Relaxed point defects in BeSiN2 (Pna21)

Each is one defect in a periodic cell, named by the atoms that it adds and removes. Nearby atoms may have rearranged, and its site needn't be the most stable one. Unless it was free, the lattice is the bulk crystal's, which may come from another functional.

Be in place of one Si atom (Be33N64Si31, charge -1, atomic moments summing to 0.7 μB), loosely relaxed in r2SCAN:
128
Lattice="0 5.7413 -9.3458 0 -5.7413 -9.3458 -9.9414 5.7413 0" pbc="T T T"
N -2.063 2.139 -16.913
N -4.581 3.57 -16.947
N -7.064 5.039 -16.949
N -9.52 6.477 -16.915
Be -0.411 -0.711 -16.359
Si -2.904 0.724 -16.364
Si -5.392 2.149 -16.357
Be -7.87 3.59 -16.356
N -0.425 -0.737 -14.585
N -2.88 0.7 -14.614
N -5.363 2.171 -14.608
N -0.399 2.167 -14.614
N -7.882 3.607 -14.583
N -2.908 3.608 -14.581
N -5.395 5.005 -14.584
N -7.849 6.442 -14.613
Si -2.066 -0.718 -14.029
Be -4.556 0.717 -14.024
Be -7.046 2.15 -14.013
Be -2.063 2.149 -14.026
Si -9.522 3.588 -14.016
Si -4.548 3.59 -14.02
Si -7.037 5.022 -14.019
Be -9.532 6.469 -14.031
N -2.101 -0.702 -12.286
N -7.032 2.129 -12.25
N -9.554 3.583 -12.274
N -4.578 3.571 -12.272
N -7.063 5.045 -12.273
N -2.092 5.042 -12.273
N -9.511 6.487 -12.262
N -9.548 9.319 -12.278
N -4.548 0.735 -12.249
N -2.06 2.133 -12.247
N -4.546 6.48 -12.25
N -7.033 7.878 -12.247
Be -2.895 -2.153 -11.689
Be -5.388 -0.718 -11.687
Be -0.402 -0.727 -11.692
Si -7.883 0.722 -11.682
Si -2.906 0.716 -11.69
Si -5.396 2.152 -11.686
Si -0.417 2.156 -11.692
Be -2.898 3.591 -11.683
Be -5.391 5.024 -11.677
Si -7.878 6.459 -11.681
Si -0.414 -3.566 -11.625
Be -7.889 3.591 -11.619
N -0.484 -0.578 -9.988
N -0.403 -3.571 -9.914
N -2.915 -2.133 -9.917
N -5.396 -0.737 -9.91
N -7.85 0.699 -9.938
N -2.882 0.699 -9.941
N -5.355 2.161 -9.939
N -0.397 2.182 -9.944
N -7.882 3.583 -9.914
N -2.912 3.605 -9.91
N -5.406 5.007 -9.907
N -0.428 5.003 -9.913
N -7.852 6.442 -9.934
N -2.886 6.439 -9.939
N -5.369 7.912 -9.939
N -7.883 9.348 -9.912
Be -2.016 -3.582 -9.355
Si -4.549 -2.156 -9.35
Si -7.039 -0.717 -9.353
Be -7.071 2.171 -9.353
Be -2.07 2.15 -9.352
Si -4.557 3.593 -9.354
Si -7.075 4.982 -9.356
Si -2.066 5.025 -9.352
Be -4.561 6.449 -9.355
Be -7.046 7.882 -9.35
Si -9.522 9.337 -9.352
Si -2.067 -0.734 -9.34
Be -4.573 0.72 -9.344
Be -9.548 0.753 -9.35
Be -9.369 3.356 -9.253
Be -9.512 6.458 -9.338
N -2.096 -0.707 -7.599
N -4.548 0.736 -7.576
N -7.03 2.128 -7.576
N -2.06 2.132 -7.578
N -9.529 3.581 -7.588
N -4.577 3.568 -7.604
N -7.057 5.043 -7.601
N -2.093 5.04 -7.602
N -9.51 6.484 -7.578
N -4.547 6.477 -7.575
N -7.031 7.877 -7.573
N -9.547 9.315 -7.604
Si -0.408 -3.555 -7.039
Be -2.893 -2.158 -7.012
Be -0.381 -0.755 -7.048
Be -5.387 -0.721 -7.011
Si -7.881 0.72 -7.017
Si -2.905 0.715 -7.017
Si -5.397 2.153 -7.015
Si -0.418 2.152 -7.016
Be -7.908 3.599 -7.038
Be -2.901 3.589 -7.015
Be -5.395 5.021 -7.019
Si -7.873 6.455 -7.015
N -2.878 0.701 -5.268
N -5.364 2.17 -5.266
N -0.394 2.171 -5.268
N -7.851 6.442 -5.264
N -0.422 -0.731 -5.236
N -7.876 3.605 -5.227
N -2.909 3.605 -5.243
N -5.393 5.004 -5.237
Si -2.059 -0.716 -4.676
Be -4.555 0.72 -4.675
Be -7.048 2.155 -4.677
Be -2.066 2.151 -4.664
Si -9.522 3.587 -4.687
Si -4.548 3.588 -4.679
Si -7.035 5.023 -4.679
Be -9.534 6.464 -4.666
N -2.053 2.141 -2.899
N -4.58 3.572 -2.931
N -7.063 5.043 -2.929
N -9.519 6.493 -2.899
Be -0.407 -0.707 -2.337
Si -2.903 0.726 -2.341
Si -5.395 2.152 -2.341
Be -7.872 3.593 -2.342

Si in place of one N atom (Be32N63Si33, charge +1), loosely relaxed in r2SCAN:
128
Lattice="0 5.7413 -9.3458 0 -5.7413 -9.3458 -9.9414 5.7413 0" pbc="T T T"
N -2.082 2.098 -16.914
N -4.557 3.563 -16.945
N -7.043 5.047 -16.95
N -9.522 6.381 -16.918
Be -0.419 -0.753 -16.359
Si -2.936 0.691 -16.359
Si -5.39 2.155 -16.361
Be -7.869 3.597 -16.366
N -0.435 -0.741 -14.583
N -2.899 0.688 -14.613
N -5.365 2.164 -14.616
N -7.882 3.608 -14.594
N -2.905 3.602 -14.574
N -5.39 4.999 -14.593
N -7.854 6.442 -14.613
N -0.434 2.104 -14.514
Si -2.079 -0.727 -14.029
Be -4.562 0.717 -14.019
Be -2.1 2.133 -13.983
Be -7.04 2.151 -14.034
Si -9.522 3.594 -14.03
Si -4.551 3.582 -14.023
Si -7.029 5.023 -14.037
Be -9.533 6.437 -13.98
N -2.111 -0.707 -12.29
N -4.553 0.725 -12.25
N -7.026 2.116 -12.276
N -9.553 3.56 -12.286
N -4.583 3.564 -12.276
N -7.056 5.047 -12.297
N -9.55 9.308 -12.28
N -2.078 2.128 -12.229
N -2.118 5.033 -12.245
N -9.516 6.473 -12.247
N -4.56 6.474 -12.25
N -7.038 7.871 -12.24
Si -0.447 -3.622 -11.752
Be -7.822 3.58 -11.763
Be -2.901 -2.158 -11.692
Be -5.38 -0.726 -11.677
Be -0.441 -0.698 -11.747
Si -7.883 0.722 -11.68
Si -2.915 0.709 -11.682
Si -5.393 2.143 -11.694
Si -0.428 2.151 -11.69
Be -2.91 3.58 -11.671
Be -5.382 5.018 -11.697
Si -7.882 6.451 -11.689
N -0.413 -3.608 -10.024
N -0.443 -0.697 -10.021
N -7.807 3.595 -10.04
N -2.898 -2.14 -9.908
N -5.387 -0.744 -9.913
N -7.849 0.706 -9.932
N -2.883 0.692 -9.933
N -5.362 2.159 -9.942
N -0.396 2.178 -9.942
N -2.912 3.6 -9.907
N -5.382 5.004 -9.916
N -0.431 5.007 -9.923
N -7.849 6.432 -9.936
N -2.887 6.443 -9.933
N -5.363 7.909 -9.936
N -7.879 9.349 -9.91
Si -9.493 3.587 -9.663
Be -2.062 -3.599 -9.357
Si -7.028 -0.719 -9.354
Si -2.044 -0.721 -9.372
Be -9.541 0.713 -9.363
Be -4.552 0.706 -9.364
Be -2.074 2.15 -9.356
Be -7.037 2.155 -9.386
Si -4.549 3.581 -9.361
Si -7.026 5.009 -9.394
Si -2.069 5.02 -9.355
Be -9.538 6.477 -9.368
Be -4.559 6.458 -9.354
Be -7.041 7.894 -9.351
Si -9.522 9.34 -9.359
Si -4.54 -2.158 -9.349
N -2.043 -0.699 -7.601
N -4.537 0.711 -7.59
N -2.07 2.141 -7.574
N -7.039 2.152 -7.568
N -4.592 3.561 -7.604
N -7.069 5.031 -7.617
N -2.106 5.026 -7.602
N -4.567 6.466 -7.58
N -9.517 6.593 -7.578
N -7.026 7.878 -7.58
N -9.547 9.347 -7.609
Si -9.482 3.778 -7.545
Be -2.876 -2.169 -6.997
Be -5.374 -0.738 -7.014
Si -7.889 0.698 -7.01
Si -2.903 0.718 -7.014
Si -5.352 2.115 -7.02
Si -0.433 2.224 -7.012
Be -2.909 3.585 -7.015
Be -5.338 5.034 -7.008
Si -7.889 6.484 -7.012
Si -0.479 -3.785 -6.909
Be -0.491 -0.36 -6.808
Be -7.333 3.608 -6.784
N -2.892 0.694 -5.27
N -5.373 2.162 -5.274
N -0.406 2.182 -5.265
N -2.924 3.601 -5.25
N -7.856 6.437 -5.27
N -7.861 3.601 -5.205
N -5.41 4.992 -5.244
N -0.452 -0.684 -5.141
Be -4.565 0.708 -4.673
Be -2.093 2.15 -4.686
Si -9.55 3.579 -4.684
Si -4.554 3.579 -4.673
Si -2.096 -0.715 -4.634
Be -7.04 2.116 -4.642
Si -7.034 5.05 -4.637
Be -9.528 6.476 -4.649
N -2.088 2.122 -2.932
N -4.585 3.566 -2.93
N -7.064 5.043 -2.91
N -9.51 6.465 -2.917
Be -0.42 -0.727 -2.344
Si -2.926 0.715 -2.331
Si -5.398 2.148 -2.335
Be -7.877 3.585 -2.335

Si in place of one N atom (Be32N63Si33, charge +3), loosely relaxed in r2SCAN:
128
Lattice="0 5.7413 -9.3458 0 -5.7413 -9.3458 -9.9414 5.7413 0" pbc="T T T"
Si -0.026 0.414 -17.377
N -6.995 4.961 -16.957
N -2.224 2.278 -16.904
N -4.603 3.581 -16.945
Si -5.387 2.15 -16.353
Si -2.929 0.821 -16.301
Be -7.818 3.538 -16.326
N -2.872 0.716 -14.579
N -5.351 2.172 -14.605
N -0.413 2.177 -14.638
N -7.863 3.591 -14.573
N -2.916 3.624 -14.566
N -5.394 5.009 -14.573
N -7.872 6.412 -14.625
N -0.437 -0.785 -14.547
Si -2.09 -0.708 -13.976
Be -4.565 0.726 -14.001
Be -7.011 2.15 -14.031
Be -2.087 2.173 -13.989
Si -9.479 3.559 -13.987
Si -4.551 3.597 -14.005
Si -7.025 5.012 -14.004
Be -9.531 6.465 -14.034
N -2.092 -0.685 -12.251
N -6.996 2.161 -12.264
N -9.527 3.598 -12.261
N -4.55 3.591 -12.253
N -7.058 5.045 -12.263
N -2.069 5.066 -12.258
N -9.519 6.498 -12.255
N -9.54 9.327 -12.278
N -4.538 0.747 -12.238
N -2.058 2.159 -12.228
N -4.544 6.482 -12.239
N -7.035 7.877 -12.248
Si -0.464 -3.496 -11.716
Be -2.921 -2.123 -11.672
Be -5.353 -0.719 -11.687
Be -0.412 -0.683 -11.677
Si -7.753 0.727 -11.743
Si -2.905 0.74 -11.665
Si -5.359 2.173 -11.676
Si -0.419 2.166 -11.68
Be -7.841 3.603 -11.669
Be -2.886 3.603 -11.681
Be -5.375 5.033 -11.674
Si -7.875 6.463 -11.68
Be -9.459 0.739 -10.278
N -0.396 -3.548 -9.959
N -7.797 0.697 -9.984
N -2.911 -2.107 -9.916
N -5.374 -0.725 -9.926
N -0.423 -0.722 -9.915
N -2.867 0.732 -9.919
N -5.344 2.186 -9.928
N -0.39 2.214 -9.926
N -7.868 3.605 -9.907
N -2.864 3.647 -9.863
N -5.377 5.014 -9.898
N -7.849 6.439 -9.929
N -2.861 6.472 -9.93
N -5.357 7.915 -9.93
N -7.867 9.345 -9.903
N -0.313 5.145 -9.615
Si -6.995 -0.735 -9.359
Be -7.03 2.159 -9.353
Si -9.504 3.617 -9.357
Si -2.075 5.073 -9.35
Be -2.128 -3.529 -9.344
Si -4.55 -2.142 -9.345
Si -2.064 -0.696 -9.344
Be -4.549 0.728 -9.344
Be -2.057 2.162 -9.328
Si -4.538 3.602 -9.34
Si -7.02 5.023 -9.343
Be -9.513 6.452 -9.349
Be -4.568 6.47 -9.338
Be -7.022 7.872 -9.341
Si -9.46 9.287 -9.287
N -2.094 -0.678 -7.591
N -4.555 0.733 -7.571
N -7.069 2.088 -7.586
N -9.562 3.611 -7.61
N -4.562 3.56 -7.587
N -7.049 5.011 -7.592
N -1.868 5.242 -7.579
N -9.503 6.432 -7.567
N -4.531 6.457 -7.566
N -7.024 7.842 -7.567
N -2.052 2.136 -7.542
N -9.537 9.215 -7.54
Si -0.598 -3.413 -7.026
Be -2.984 -2.077 -6.996
Be -5.365 -0.738 -7.002
Be -0.417 -0.704 -7.016
Si -7.807 0.601 -7.016
Si -2.928 0.713 -7.001
Si -0.413 2.046 -6.976
Si -5.415 2.132 -7.007
Be -7.878 3.563 -7.014
Be -5.374 5.017 -6.999
Si -7.857 6.427 -7.006
Be -2.982 3.439 -6.932
Be -0.626 4.49 -6.737
N -2.885 0.712 -5.253
N -5.376 2.166 -5.263
N -7.876 3.589 -5.25
N -0.419 -0.731 -5.201
N -0.382 2.141 -5.226
N -2.908 3.611 -5.235
N -5.383 5.006 -5.24
N -7.85 6.428 -5.247
Si -2.082 -0.708 -4.681
Be -4.571 0.719 -4.664
Be -7.047 2.14 -4.679
Be -2.084 2.147 -4.663
Si -9.503 3.573 -4.694
Si -4.563 3.584 -4.668
Si -7.019 4.999 -4.694
Be -9.504 6.445 -4.721
N -2.077 2.158 -2.908
N -4.573 3.572 -2.927
N -7.04 5.021 -2.948
Be -0.41 -0.719 -2.657
N -9.498 6.497 -2.747
Si -2.916 0.743 -2.339
Si -5.394 2.157 -2.334
Be -7.852 3.582 -2.341

Si in place of one N atom (Be32N63Si33, charge +5), loosely relaxed in r2SCAN:
128
Lattice="0 5.7413 -9.3458 0 -5.7413 -9.3458 -9.9414 5.7413 0" pbc="T T T"
N -4.557 3.599 -16.951
N -7.067 5.046 -16.974
N -2.045 2.152 -16.945
Si -0.295 -0.563 -16.465
Si -2.932 0.786 -16.357
Si -5.374 2.178 -16.368
Be -7.769 3.586 -16.368
N -0.515 -0.872 -14.703
N -2.87 0.758 -14.622
N -5.351 2.191 -14.621
N -0.37 2.186 -14.597
N -7.845 3.628 -14.616
N -2.893 3.623 -14.594
N -5.38 5.028 -14.598
N -7.86 6.443 -14.611
Be -4.578 0.756 -14.011
Be -6.998 2.154 -14.033
Be -2.095 2.199 -13.988
Si -9.412 3.564 -13.988
Si -4.539 3.607 -14.022
Si -6.996 5.029 -14.004
Be -9.426 6.615 -13.952
Si -2.134 -0.605 -13.942
N -2.073 -0.656 -12.252
N -4.531 0.76 -12.252
N -7.015 2.168 -12.274
N -9.544 3.602 -12.293
N -4.557 3.596 -12.278
N -7.051 5.056 -12.279
N -2.073 5.062 -12.268
N -9.502 6.501 -12.271
N -4.542 6.497 -12.257
N -7.016 7.897 -12.265
N -9.532 9.339 -12.272
N -2.052 2.165 -12.245
Si -0.424 -3.554 -11.713
Be -2.903 -2.123 -11.664
Be -5.359 -0.691 -11.692
Be -0.391 -0.684 -11.677
Si -7.833 0.745 -11.739
Si -2.91 0.768 -11.657
Si -5.377 2.178 -11.698
Si -0.414 2.176 -11.697
Be -7.825 3.611 -11.679
Be -2.895 3.611 -11.701
Be -5.367 5.044 -11.692
Si -7.847 6.482 -11.69
N -0.377 -3.565 -9.962
N -7.846 0.72 -9.971
N -7.832 6.461 -9.951
N -2.886 -2.103 -9.911
N -5.369 -0.703 -9.918
N -0.401 -0.726 -9.921
N -2.853 0.746 -9.915
N -5.362 2.186 -9.949
N -0.376 2.19 -9.939
N -7.86 3.618 -9.925
N -2.894 3.631 -9.898
N -5.38 5.037 -9.93
N -0.395 5.041 -9.888
N -2.871 6.477 -9.939
N -5.345 7.937 -9.943
N -7.839 9.367 -9.939
Be -9.498 0.736 -9.794
Be -2.066 -3.555 -9.386
Si -4.533 -2.125 -9.36
Si -7.005 -0.696 -9.392
Si -2.043 -0.687 -9.353
Be -4.543 0.747 -9.355
Be -7.032 2.173 -9.385
Be -2.057 2.194 -9.392
Si -9.492 3.599 -9.383
Si -4.564 3.613 -9.394
Si -7.015 5.04 -9.368
Si -2.068 5.061 -9.432
Be -9.483 6.448 -9.403
Be -4.563 6.488 -9.365
Be -7.008 7.902 -9.37
Si -9.465 9.34 -9.449
N -2.057 -0.652 -7.595
N -4.522 0.769 -7.576
N -7.053 2.134 -7.592
N -9.515 3.546 -7.623
N -4.593 3.598 -7.633
N -7.036 5.038 -7.613
N -2.023 5.101 -7.623
N -9.455 6.446 -7.621
N -4.533 6.492 -7.588
N -7.015 7.894 -7.589
N -9.527 9.363 -7.647
N -2.01 2.229 -7.494
Be -3.028 3.639 -7.174
Si -0.318 2.078 -7.133
Be -2.92 -2.072 -7.004
Be -5.322 -0.699 -7.006
Be -0.403 -0.696 -7.011
Si -7.767 0.711 -6.977
Si -2.897 0.743 -6.995
Si -5.386 2.169 -7.025
Be -7.842 3.609 -7.011
Be -5.387 5.047 -7.025
Si -7.816 6.457 -7.026
Si -0.503 -3.423 -6.944
Be -1.491 3.365 -5.859
N -5.357 2.187 -5.282
N -0.403 2.231 -5.336
N -5.37 5.031 -5.255
N -7.846 6.463 -5.278
N -0.41 -0.719 -5.248
N -2.877 0.706 -5.249
N -7.857 3.625 -5.249
N -2.902 3.656 -5.236
Si -2.055 -0.717 -4.668
Be -4.569 0.727 -4.665
Be -7.016 2.2 -4.662
Si -9.476 3.635 -4.663
Si -4.585 3.605 -4.671
Si -7.011 5.046 -4.69
Be -9.496 6.43 -4.688
Be -2.173 2.014 -4.522
N -2.067 2.149 -2.888
N -4.553 3.592 -2.939
N -7.039 5.06 -2.948
N -9.506 6.509 -2.912
Be -0.408 -0.7 -2.411
Be -7.828 3.608 -2.363
Si -2.922 0.725 -2.334
Si -5.378 2.174 -2.342

Si in place of one N atom (Be32N63Si33, charge +7), loosely relaxed in r2SCAN:
128
Lattice="0 5.7413 -9.3458 0 -5.7413 -9.3458 -9.9414 5.7413 0" pbc="T T T"
N -2.106 2.134 -16.933
N -4.582 3.579 -16.931
N -7.099 5.048 -16.908
Si -2.991 0.688 -16.343
Si -5.408 2.167 -16.341
Be -7.881 3.569 -16.324
Be -0.621 -1.026 -16.244
Si -0.682 1.871 -16.148
N -0.446 -0.726 -14.577
N -2.881 0.719 -14.615
N -5.372 2.175 -14.597
N -0.393 2.172 -14.563
N -2.909 3.604 -14.58
N -5.387 5.02 -14.585
N -7.863 6.457 -14.556
N -7.881 3.618 -14.467
Si -2.122 -0.712 -14.012
Be -4.574 0.723 -14.01
Be -7.003 2.119 -14.046
Si -9.538 3.606 -14.036
Si -4.549 3.598 -14.023
Si -6.99 5.053 -14.001
Be -9.511 6.46 -13.958
Be -2.157 2.174 -13.947
N -2.114 -0.69 -12.279
N -4.541 0.717 -12.259
N -4.565 3.595 -12.279
N -7.063 5.043 -12.259
N -2.086 5.042 -12.263
N -9.52 6.503 -12.253
N -9.542 9.317 -12.276
N -6.994 2.117 -12.221
N -2.07 2.139 -12.227
Be -7.742 3.551 -12.186
N -4.566 6.472 -12.231
N -7.041 7.875 -12.215
N -9.533 3.543 -12.15
Si -0.474 -3.728 -11.795
Be -0.571 -0.467 -11.761
Be -2.924 -2.147 -11.67
Be -5.365 -0.73 -11.665
Si -7.852 0.71 -11.732
Si -2.925 0.729 -11.666
Si -5.313 2.154 -11.74
Si -0.433 2.181 -11.669
Be -2.895 3.596 -11.678
Be -5.374 5.023 -11.669
Si -7.877 6.467 -11.656
Si -9.532 3.769 -10.362
N -0.464 -0.639 -9.98
N -5.216 2.162 -9.988
N -0.25 -3.548 -9.947
N -2.897 -2.145 -9.893
N -5.399 -0.724 -9.886
N -2.876 0.694 -9.921
N -7.853 0.777 -9.886
N -0.389 2.16 -9.921
N -2.891 3.607 -9.902
N -0.454 4.943 -9.915
N -5.42 4.98 -9.895
N -7.875 6.403 -9.906
N -2.868 6.449 -9.919
N -5.378 7.91 -9.908
N -7.894 9.366 -9.879
N -7.967 3.55 -9.671
Be -9.686 0.537 -9.586
Be -6.666 2.074 -9.549
Be -2.155 -3.58 -9.332
Si -4.553 -2.158 -9.333
Si -7.007 -0.767 -9.299
Si -2.081 -0.718 -9.339
Be -4.498 0.687 -9.349
Be -2.071 2.144 -9.337
Si -4.504 3.613 -9.346
Si -2.093 5.012 -9.346
Si -7.012 5.063 -9.272
Be -9.532 6.486 -9.327
Be -4.582 6.473 -9.34
Be -7.037 7.894 -9.318
Si -9.525 9.292 -9.323
Si -8.557 2.138 -8.844
N -9.372 1.125 -7.684
N -2.063 -0.705 -7.586
N -4.556 0.724 -7.582
N -7.07 2.154 -7.626
N -4.578 3.583 -7.599
N -2.087 5.057 -7.586
N -4.588 6.476 -7.575
N -9.566 9.315 -7.559
N -2.067 2.135 -7.548
N -7.069 5.043 -7.543
N -9.533 6.462 -7.54
N -7.061 7.886 -7.538
Be -2.935 -2.121 -6.974
Be -5.355 -0.73 -6.984
Si -2.922 0.722 -6.996
Si -0.439 2.145 -6.98
Si -5.303 2.151 -7.003
Be -2.922 3.56 -6.982
Be -5.35 5.045 -6.97
Si -7.888 6.474 -6.96
Be -0.584 -0.428 -6.878
Si -7.8 0.691 -6.886
Be -7.432 3.658 -6.789
N -0.428 -0.746 -5.254
N -2.884 0.7 -5.255
N -5.394 2.176 -5.276
N -0.393 2.174 -5.207
N -7.862 3.611 -5.223
N -2.922 3.602 -5.229
N -5.395 5.006 -5.222
N -7.854 6.442 -5.22
Si -2.09 -0.723 -4.655
Be -4.559 0.717 -4.654
Be -2.113 2.149 -4.674
Si -9.504 3.611 -4.662
Be -9.507 6.44 -4.68
Be -7.027 2.163 -4.603
Si -4.56 3.588 -4.649
Si -7.01 5.044 -4.624
N -2.087 2.125 -2.882
N -4.578 3.564 -2.907
N -7.052 5.034 -2.88
N -9.497 6.418 -2.892
Be -0.444 -0.788 -2.364
Si -2.94 0.695 -2.326
Si -5.394 2.151 -2.311
Be -7.869 3.58 -2.313

Si in place of one N atom (Be32N63Si33, charge -1), loosely relaxed in r2SCAN:
128
Lattice="0 5.7413 -9.3458 0 -5.7413 -9.3458 -9.9414 5.7413 0" pbc="T T T"
N -2.128 2.077 -16.92
N -4.578 3.566 -16.945
N -7.06 5.043 -16.948
N -9.54 6.385 -16.923
Be -0.415 -0.742 -16.365
Si -2.944 0.687 -16.359
Si -5.399 2.148 -16.366
Be -7.872 3.594 -16.371
N -0.432 -0.744 -14.586
N -2.897 0.685 -14.611
N -5.364 2.165 -14.616
N -7.882 3.607 -14.596
N -2.907 3.607 -14.577
N -5.392 5.005 -14.594
N -7.852 6.45 -14.616
N -0.443 2.099 -14.52
Si -2.072 -0.725 -14.03
Be -4.556 0.713 -14.018
Be -7.044 2.142 -14.038
Be -2.085 2.136 -13.994
Si -9.522 3.591 -14.034
Si -4.551 3.585 -14.032
Si -7.035 5.03 -14.045
Be -9.533 6.451 -13.997
N -2.109 -0.705 -12.291
N -7.025 2.123 -12.275
N -9.552 3.563 -12.296
N -4.581 3.566 -12.283
N -7.054 5.049 -12.302
N -2.118 5.034 -12.25
N -9.51 6.475 -12.252
N -9.547 9.311 -12.301
N -4.548 0.732 -12.247
N -2.076 2.131 -12.233
N -4.553 6.475 -12.247
N -7.028 7.863 -12.224
Si -0.435 -3.611 -11.738
Be -2.898 -2.156 -11.684
Be -5.38 -0.719 -11.669
Be -0.434 -0.699 -11.732
Si -7.876 0.726 -11.677
Si -2.91 0.713 -11.681
Si -5.392 2.148 -11.693
Si -0.419 2.159 -11.707
Be -7.831 3.588 -11.742
Be -2.907 3.582 -11.675
Be -5.383 5.016 -11.694
Si -7.878 6.448 -11.681
N -0.415 -3.604 -10.018
N -0.451 -0.698 -10.028
N -0.393 2.178 -9.952
N -7.818 3.603 -10.037
N -2.902 -2.137 -9.908
N -5.389 -0.74 -9.905
N -7.851 0.708 -9.931
N -2.884 0.697 -9.938
N -5.355 2.164 -9.947
N -2.91 3.601 -9.913
N -5.38 4.999 -9.926
N -0.43 5.003 -9.929
N -7.847 6.427 -9.933
N -2.887 6.439 -9.936
N -5.361 7.909 -9.93
N -7.88 9.35 -9.913
Si -9.507 3.591 -9.549
Si -2.045 -0.718 -9.354
Be -9.545 0.723 -9.352
Be -2.071 2.148 -9.358
Be -7.04 2.162 -9.357
Si -4.547 3.583 -9.353
Si -7.024 5.002 -9.361
Si -2.066 5.02 -9.355
Be -9.541 6.457 -9.365
Si -9.522 9.336 -9.36
Be -2.062 -3.597 -9.343
Si -4.541 -2.155 -9.342
Si -7.034 -0.716 -9.347
Be -4.552 0.716 -9.35
Be -4.561 6.452 -9.346
Be -7.048 7.887 -9.344
N -2.137 -0.668 -7.608
N -4.541 0.727 -7.581
N -6.965 2.097 -7.584
N -2.068 2.144 -7.575
N -4.569 3.562 -7.602
N -2.107 5.022 -7.604
N -6.963 5.075 -7.609
N -4.566 6.466 -7.579
N -9.522 6.568 -7.586
N -7.038 7.877 -7.574
N -9.553 9.338 -7.612
Si -9.43 3.742 -7.47
Si -0.499 -3.718 -6.951
Be -2.876 -2.163 -7.012
Be -5.384 -0.721 -7.02
Si -7.895 0.731 -7.023
Si -2.921 0.729 -7.015
Si -5.361 2.129 -7.012
Si -0.425 2.197 -7.017
Be -2.904 3.585 -7.02
Be -5.361 5.035 -7.014
Si -7.883 6.442 -7.021
Be -0.561 -0.467 -6.879
Be -7.56 3.564 -6.874
N -2.892 0.702 -5.264
N -5.352 2.163 -5.261
N -0.4 2.178 -5.27
N -7.849 6.422 -5.269
N -2.913 3.6 -5.246
N -5.382 5.007 -5.227
N -0.455 -0.675 -5.146
N -7.794 3.588 -5.132
Be -4.558 0.718 -4.673
Be -2.085 2.148 -4.684
Si -9.518 3.579 -4.749
Si -4.547 3.585 -4.67
Be -9.526 6.463 -4.661
Si -2.085 -0.713 -4.644
Be -7.026 2.141 -4.64
Si -7.013 5.03 -4.637
N -2.08 2.125 -2.928
N -4.581 3.565 -2.922
N -7.047 5.055 -2.896
N -9.504 6.471 -2.917
Be -0.411 -0.731 -2.36
Be -7.878 3.59 -2.351
Si -2.918 0.715 -2.332
Si -5.394 2.146 -2.328

Si in place of one N atom (Be32N63Si33, charge -3), loosely relaxed in r2SCAN:
128
Lattice="0 5.7413 -9.3458 0 -5.7413 -9.3458 -9.9414 5.7413 0" pbc="T T T"
Si -9.585 6.228 -17.12
N -2.143 2.188 -16.914
N -4.566 3.559 -16.949
N -6.883 5.012 -16.841
Si -2.894 0.714 -16.366
Si -5.39 2.15 -16.376
Be -7.87 3.627 -16.341
Be -0.578 -1.002 -16.225
N -2.872 0.688 -14.605
N -5.349 2.163 -14.622
N -7.864 3.603 -14.569
N -2.907 3.598 -14.585
N -0.454 -0.787 -14.511
N -0.44 2.22 -14.534
N -5.357 4.993 -14.547
N -7.777 6.447 -14.517
Be -9.527 6.475 -14.057
Si -2.077 -0.732 -13.99
Be -4.547 0.711 -14.025
Be -7.023 2.154 -14.045
Be -2.06 2.156 -13.983
Si -9.51 3.563 -14.029
Si -4.532 3.574 -14.013
Si -7.003 5.006 -13.993
N -2.103 -0.703 -12.252
N -7.004 2.145 -12.307
N -9.523 3.578 -12.291
N -4.562 3.554 -12.268
N -2.108 5.034 -12.308
N -6.992 7.835 -12.284
N -9.518 9.311 -12.286
N -4.54 0.729 -12.249
N -2.048 2.133 -12.221
N -7.044 5.013 -12.246
N -9.51 6.486 -12.237
N -4.536 6.464 -12.243
Si -7.84 0.716 -11.758
Si -0.428 -3.567 -11.747
Be -2.911 -2.152 -11.666
Be -0.401 -0.707 -11.68
Si -2.905 0.724 -11.663
Si -5.387 2.14 -11.686
Be -7.86 3.57 -11.682
Be -2.885 3.576 -11.674
Be -5.372 5.006 -11.673
Si -7.868 6.449 -11.689
Be -5.419 -0.73 -11.632
Si -0.391 2.178 -11.616
N -7.791 0.756 -10.078
N -0.506 4.961 -10.094
N -7.776 9.166 -10.073
N -0.454 -3.497 -10.046
N -2.937 -2.123 -9.918
N -5.466 -0.734 -9.894
N -0.427 -0.728 -9.918
N -2.885 0.7 -9.928
N -5.361 2.166 -9.947
N -0.363 2.212 -9.894
N -7.886 3.585 -9.908
N -2.914 3.593 -9.923
N -5.386 4.986 -9.907
N -7.834 6.403 -9.945
N -2.88 6.433 -9.94
N -5.33 7.883 -9.937
Be -9.536 0.726 -9.733
Si -4.601 -2.117 -9.358
Si -2.069 -0.72 -9.359
Be -7.055 2.113 -9.356
Be -2.012 2.167 -9.352
Si -4.536 3.569 -9.355
Si -7.033 4.995 -9.354
Si -2.043 5.005 -9.369
Be -9.532 6.505 -9.357
Be -7.028 7.861 -9.394
Be -2.082 -3.583 -9.348
Be -4.614 0.676 -9.35
Si -9.537 3.576 -9.349
Be -4.54 6.454 -9.345
Si -7.335 -0.769 -9.249
Si -9.317 9.584 -9.247
N -2.094 -0.709 -7.607
N -4.525 0.733 -7.57
N -2.065 2.113 -7.567
N -6.947 2.166 -7.563
N -9.565 3.638 -7.603
N -4.557 3.565 -7.608
N -7.048 5.028 -7.609
N -2.195 4.972 -7.611
N -9.512 6.431 -7.575
N -4.549 6.467 -7.573
N -7.027 7.864 -7.587
N -9.559 9.194 -7.513
Si -0.477 -3.516 -6.956
Be -2.929 -2.16 -7.025
Be -5.328 -0.74 -7.002
Be -0.406 -0.719 -7.024
Si -2.902 0.706 -7.027
Si -0.427 2.082 -7.009
Si -5.345 2.156 -7.011
Be -7.873 3.557 -7.026
Be -2.922 3.571 -7.02
Be -5.368 5.014 -7.027
Si -7.871 6.45 -7.038
Si -7.698 0.706 -6.926
N -2.875 0.69 -5.278
N -5.331 2.16 -5.26
N -7.878 3.592 -5.255
N -5.381 4.992 -5.256
N -7.836 6.434 -5.29
N -0.42 -0.732 -5.243
N -0.398 2.131 -5.248
N -2.912 3.595 -5.23
Si -2.063 -0.727 -4.694
Be -4.54 0.704 -4.664
Be -7.009 2.132 -4.656
Be -2.076 2.136 -4.681
Si -9.516 3.594 -4.661
Si -4.544 3.582 -4.667
Si -7.027 5.008 -4.711
Be -9.526 6.45 -4.687
N -7.047 5.027 -2.986
N -2.078 2.128 -2.933
N -4.579 3.563 -2.924
N -9.505 6.489 -2.947
Be -0.423 -0.759 -2.392
Be -7.832 3.545 -2.368
Si -2.896 0.707 -2.341
Si -5.381 2.139 -2.33
